Relaxed surfaces of Ni2As (P-62m)

Miller indices refer to the conventional cell with roughly a = 6.1 Å, c = 3.4 Å. A slab's termination, or an adsorbate's site, needn't be the most stable one. Unless it was free, the lattice is the bulk crystal's, which may come from another functional.

A (10-11) slab (24 As and 48 Ni atoms), relaxed in r2SCAN:
72
Lattice="6.0546 0 0 0 12.5747 0 0 0 25.5536" pbc="T T F"
As 0.467 1.529 7.334
Ni 4.886 3.166 7.733
Ni 1.879 9.598 7.78
Ni 4.575 0.62 7.9
As 6.011 5.21 7.907
As 3.035 11.526 7.999
As 2.905 7.561 8.144
Ni 3.83 5.551 8.308
Ni 0.773 11.985 8.329
Ni 2.38 1.309 8.609
Ni 5.414 7.457 8.665
As 5.98 9.863 8.806
As 2.991 3.567 8.903
Ni 0.779 3.245 9.112
Ni 3.81 9.486 9.212
Ni 1.606 5.779 9.486
Ni 4.767 11.804 9.819
Ni 4.462 1.968 9.921
Ni 1.435 8.36 9.917
Ni 4.933 4.679 10.311
Ni 1.914 10.972 10.326
Ni 0.732 0.76 10.503
Ni 3.711 7.08 10.522
As 3.002 0.506 10.897
As 6.027 6.85 10.873
As 0.032 2.859 11.251
Ni 2.409 2.958 11.256
Ni 5.431 9.234 11.326
As 3.044 9.171 11.361
As 3.024 5.303 11.767
As 0.02 11.598 11.832
Ni 0.796 5.007 12.026
Ni 3.826 11.276 12.148
Ni 4.881 1.131 12.474
Ni 1.795 7.456 12.522
Ni 4.492 3.818 12.736
Ni 1.464 10.127 12.818
Ni 4.823 6.489 13.032
Ni 1.854 0.24 13.08
Ni 0.799 2.669 13.406
Ni 3.823 8.938 13.528
As 3.047 2.348 13.722
As 6.051 8.642 13.786
Ni 2.404 4.712 14.227
As 0.017 4.775 14.192
Ni 5.436 10.987 14.297
As 3.059 11.087 14.303
As 6.029 0.865 14.657
As 3 7.095 14.68
Ni 0.683 6.865 15.032
Ni 3.759 0.611 15.051
Ni 4.941 2.973 15.228
Ni 1.906 9.267 15.243
Ni 4.462 5.585 15.636
Ni 1.435 11.977 15.633
Ni 1.74 2.141 15.735
Ni 4.633 8.166 16.068
Ni 0.783 4.459 16.342
Ni 3.807 10.7 16.442
As 2.953 4.083 16.748
As 6.018 10.378 16.651
Ni 5.407 0.061 16.944
Ni 2.386 6.488 16.888
Ni 3.8 1.961 17.225
Ni 0.803 8.394 17.246
As 5.932 6.384 17.41
As 0.007 2.419 17.554
As 2.984 8.735 17.647
Ni 1.548 0.75 17.654
Ni 4.906 4.347 17.773
Ni 1.859 10.78 17.82
As 3.494 12.416 18.219

A (10-11) slab (12 As and 24 Ni atoms), relaxed in r2SCAN with the first 14 atoms held:
36
Lattice="6.0546 0 0 3.0273 6.2873 0 0 0 25.2707" pbc="T T F"
Ni 0.779 0.789 10.628
As 3.027 0.457 10.848
Ni 2.435 2.872 11.33
As 6.055 2.872 11.33
As 3.027 5.287 11.812
Ni 6.834 4.955 12.032
Ni 4.837 1.113 12.494
Ni 4.496 3.829 12.777
Ni 1.81 0.258 13.06
Ni 6.834 2.703 13.522
As 3.027 2.371 13.741
Ni 2.435 4.786 14.223
As 6.055 4.786 14.223
As 6.055 0.914 14.706
As 6.514 1.559 7.392
Ni 4.926 3.215 7.727
Ni 4.546 0.634 7.861
As 6.051 5.217 8.005
Ni 3.819 5.735 8.336
Ni 2.387 1.339 8.639
As 3.03 3.607 8.894
Ni 6.854 3.215 9.183
Ni 7.833 5.55 9.778
Ni 4.494 1.969 9.915
Ni 4.896 4.649 10.29
Ni 3.745 0.598 14.999
Ni 4.852 3.043 15.217
Ni 4.483 5.682 15.648
Ni 1.681 1.97 16.042
Ni 6.861 4.433 16.337
As 2.977 4.182 16.737
Ni 5.421 0.254 16.905
Ni 3.871 2.183 17.286
As 2.979 0.157 17.382
As 6.079 2.468 17.654
Ni 4.944 4.445 17.777

A (11-21) slab (15 As and 30 Ni atoms), relaxed in r2SCAN with the first 15 atoms held:
45
Lattice="6.9782 0 0 -0.9017 6.9197 0 0 0 24.2446" pbc="T T F"
As 0.862 0.982 10.412
Ni 2.401 2.734 10.378
As 6.076 4.271 11.552
As 3.45 6.577 11.552
Ni 4.7 2.156 11.775
Ni 1.531 4.94 11.775
Ni 2.401 0.689 12.139
Ni 0.373 2.47 12.139
Ni 5.882 6.699 12.247
As 2.587 2.946 12.693
Ni 4.126 4.699 12.659
As 6.076 1.622 13.833
As 0.823 6.235 13.833
Ni 6.425 4.121 14.056
Ni 3.256 6.904 14.056
As 2.936 0.575 7.053
As 0.191 2.986 7.053
Ni 5.243 1.352 7.422
Ni 0.663 5.374 7.422
As 5.461 6.219 7.576
Ni 2.545 2.898 7.818
Ni 5.303 4.001 7.933
Ni 3.282 5.776 7.933
Ni 0.861 0.981 8.055
As 4.425 2.406 9.313
As 1.814 4.699 9.313
Ni 2.96 0.301 9.581
Ni -0.084 2.974 9.581
Ni 5.626 0.419 9.788
Ni -0.311 5.633 9.788
Ni 4.175 4.754 10.091
Ni 1.514 1.724 14.394
Ni 4.096 2.569 14.413
Ni 2.018 4.393 14.413
Ni 5.868 6.682 14.918
As 4.294 4.89 14.973
Ni 5.997 1.981 16.185
Ni 1.189 6.203 16.185
As 3.605 1.343 16.402
As 0.866 3.749 16.402
Ni 3.183 3.624 16.53
Ni 5.854 4.711 16.605
Ni 3.915 6.413 16.605
Ni 1.438 1.638 16.882
As 6.064 6.906 17.355

A (30-32) slab (27 As and 54 Ni atoms), relaxed in r2SCAN:
81
Lattice="6.0546 0 0 0 14.7752 0 0 0 24.3907" pbc="T T F"
As 2.96 5.107 6.986
As 0.012 7.453 7.105
As 6.026 2.717 7.186
Ni 4.887 0.702 7.466
Ni 3.84 3.127 7.496
Ni 5.417 5.099 7.481
As 3.039 10.418 7.469
Ni 3.835 7.18 7.567
Ni 5.089 9.467 7.758
Ni 3.978 12.347 8.221
As 0.005 13.52 8.226
Ni 1.55 8.854 8.333
Ni 1.506 6.267 8.427
As 2.959 1.317 8.466
Ni 1.618 3.67 8.6
Ni 1.325 11.541 8.558
Ni 2.266 13.891 8.689
Ni 0.751 1.146 8.831
Ni 3.738 5.18 9.391
Ni 4.917 2.763 9.649
As 3.061 7.489 9.646
Ni 5.484 7.499 9.635
As 0.002 5.037 9.733
As 0.006 10.018 9.737
Ni 4.528 14.649 9.736
Ni 3.67 9.853 9.83
Ni 5.171 12.08 10.257
Ni 0.793 13.853 10.758
Ni 2.436 1.207 10.926
As 3.013 3.678 10.94
Ni 1.49 8.687 10.898
As 3.054 13.344 10.857
As 6.041 1.21 10.977
Ni 1.747 11.33 10.989
Ni 1.954 5.928 11.208
Ni 0.782 3.48 11.256
Ni 3.857 7.65 11.814
Ni 4.702 5.119 11.991
As 0.054 7.291 12.003
Ni 4.476 2.444 12.195
As 3.107 9.832 12.195
Ni 5.461 9.832 12.195
As 0.054 12.372 12.388
Ni 4.702 14.544 12.4
Ni 3.857 12.013 12.576
Ni 0.782 1.408 13.135
Ni 1.954 13.735 13.183
As 6.041 3.678 13.414
Ni 1.747 8.333 13.401
As 3.013 1.21 13.451
Ni 2.436 3.681 13.464
As 3.054 6.319 13.534
Ni 1.49 10.976 13.493
Ni 0.793 5.81 13.633
Ni 5.171 7.583 14.134
Ni 3.67 9.81 14.561
Ni 4.917 2.125 14.742
Ni 4.528 5.014 14.654
As 0.006 9.645 14.653
As 3.061 12.174 14.745
As 0.002 14.626 14.658
Ni 5.484 12.165 14.756
Ni 3.738 14.483 15
Ni 0.751 3.742 15.559
Ni 2.266 5.772 15.701
Ni 1.618 1.218 15.79
Ni 1.325 8.122 15.833
As 2.959 3.571 15.925
Ni 1.506 13.396 15.964
Ni 1.55 10.81 16.058
As 0.005 6.143 16.165
Ni 3.978 7.317 16.17
Ni 5.089 10.196 16.632
Ni 3.835 12.483 16.823
Ni 3.84 1.761 16.894
Ni 4.887 4.186 16.924
As 3.039 9.245 16.922
Ni 5.417 14.564 16.909
As 6.026 2.171 17.205
As 0.012 12.21 17.286
As 2.96 14.556 17.405

A (21-31) slab (18 As and 36 Ni atoms), relaxed in r2SCAN with the first 23 atoms held:
54
Lattice="6.9782 0 0 0.8232 9.1721 0 0 0 24.0439" pbc="T T F"
As 2.587 3.705 10.145
Ni 2.401 1.38 10.17
As 0.823 7.174 10.432
Ni 6.784 0.526 10.501
Ni 3.256 7.877 10.481
Ni 6.425 5.181 11.174
Ni 2.098 5.575 11.448
Ni 5.851 7.863 11.397
As 6.076 2.706 11.579
Ni 4.126 3.85 11.891
As 4.312 6.175 11.866
As 1.725 0.471 12.153
Ni 4.157 1.175 12.202
Ni 1.531 2.996 12.222
Ni 1.172 7.651 12.894
Ni 6.753 1.161 13.118
Ni 3.822 8.045 13.169
As 0.823 5.175 13.3
Ni 5.851 6.32 13.612
As 6.037 8.644 13.587
As 3.45 2.941 13.873
Ni 5.882 3.645 13.923
Ni 3.256 5.466 13.942
As 4.183 2.098 7.015
Ni 6.243 2.843 7.626
Ni 4.18 4.438 7.602
As 3.441 6.839 7.95
Ni 2.912 0.067 8.015
Ni 5.536 0.469 8.006
Ni 2.292 2.818 8.036
As 0.739 1.15 8.253
As 6.32 4.947 8.484
Ni 1.503 8.049 8.511
Ni 5.82 7.23 8.807
Ni 1.659 5.429 8.855
Ni 4.641 2.602 9.66
Ni 4.203 5.454 9.73
Ni 0.378 3.176 9.764
As 4.338 0.195 9.854
Ni 2.054 0.895 14.646
Ni 1.481 3.576 14.731
Ni 4.763 1.351 14.918
As 2.533 7.716 15.094
Ni 7.523 8.768 15.278
As 6.919 1.866 15.547
Ni 0.842 6.102 15.506
Ni 4.874 8.027 15.534
As 5.415 5.691 15.863
Ni 3.963 3.696 15.988
Ni 6.688 3.945 16.408
Ni 3.282 6.091 16.41
As 3.491 0.81 16.726
Ni 1.819 2.279 16.761
As 1.864 4.515 17.07
